Relaxed point defects in PtAs (P-3m1)

Each is one defect in a periodic cell, named by the atoms that it adds and removes. Nearby atoms may have rearranged, and its site needn't be the most stable one. Unless it was free, the lattice is the bulk crystal's, which may come from another functional.

One interstitial Ga atom (As36GaPt36), relaxed in r2SCAN with the lattice free:
73
Lattice="-5.8044 -10.0535 0 -5.8044 10.0535 0 0 -26.8093 -12.0271" pbc="T T T"
Pt -3.866 -31.158 -11.288
Pt -5.695 -27.99 -11.288
Pt -2.037 -27.99 -11.288
Pt -7.753 -31.29 -11.203
Pt -3.866 -24.557 -11.203
Pt -5.783 -21.236 -11.203
Pt -5.754 -34.658 -11.121
Pt -9.67 -27.875 -11.121
Pt -7.782 -24.604 -11.121
As -5.831 -30.18 -10.268
As -7.53 -26.93 -10.266
As -3.866 -26.776 -10.268
As -5.811 -23.466 -10.26
As -1.921 -23.466 -10.26
As -9.67 -23.223 -10.266
As -7.705 -20.127 -10.268
As -3.866 -20.097 -10.26
As -6.006 -16.877 -10.266
Ga -3.866 -15.641 -9.566
As -5.782 -23.449 -7.76
As -7.743 -20.105 -7.764
As -3.866 -20.131 -7.76
As -9.67 -16.767 -7.764
As -7.755 -13.396 -7.76
As -5.793 -10.051 -7.764
As -5.922 -16.828 -7.724
As -1.81 -16.828 -7.724
As -3.866 -13.267 -7.724
Pt -3.866 -15.641 -7.043
Pt -5.8 -19.032 -6.803
Pt -7.769 -15.62 -6.803
Pt -9.67 -12.29 -6.8
Pt -5.836 -12.271 -6.803
Pt -1.896 -12.271 -6.803
Pt -7.737 -8.978 -6.803
Pt -3.866 -8.939 -6.818
Pt -5.767 -5.567 -6.803
Pt -5.792 -21.231 -5.161
Pt -7.738 -17.876 -5.184
Pt -3.866 -17.831 -5.241
Pt -9.67 -14.514 -5.161
Pt -5.763 -14.546 -5.241
Pt -1.969 -14.546 -5.241
Pt -7.744 -11.178 -5.161
Pt -3.866 -11.171 -5.184
Pt -5.799 -7.823 -5.184
As -5.799 -16.757 -4.251
As -7.694 -13.431 -4.268
As -3.866 -13.409 -4.251
As -9.67 -10.007 -4.268
As -7.737 -6.704 -4.251
As -5.843 -3.378 -4.268
As -5.802 -10.057 -4.247
As -1.929 -10.057 -4.247
As -3.866 -6.703 -4.247
As -5.848 -3.381 -1.758
As -1.884 -3.381 -1.758
As -3.866 0.052 -1.758
As -5.794 -10.052 -1.743
As -7.732 -6.707 -1.742
As -3.866 -6.713 -1.743
As -9.67 -3.349 -1.742
As -7.743 0.002 -1.743
As -5.805 3.347 -1.742
Pt -3.866 -2.236 -0.956
Pt -5.803 -5.607 -0.786
Pt -7.753 -2.229 -0.786
Pt -9.67 1.115 -0.802
Pt -5.817 1.126 -0.786
Pt -1.915 1.126 -0.786
Pt -7.733 4.447 -0.786
Pt -3.866 4.466 -0.82
Pt -5.783 7.825 -0.786
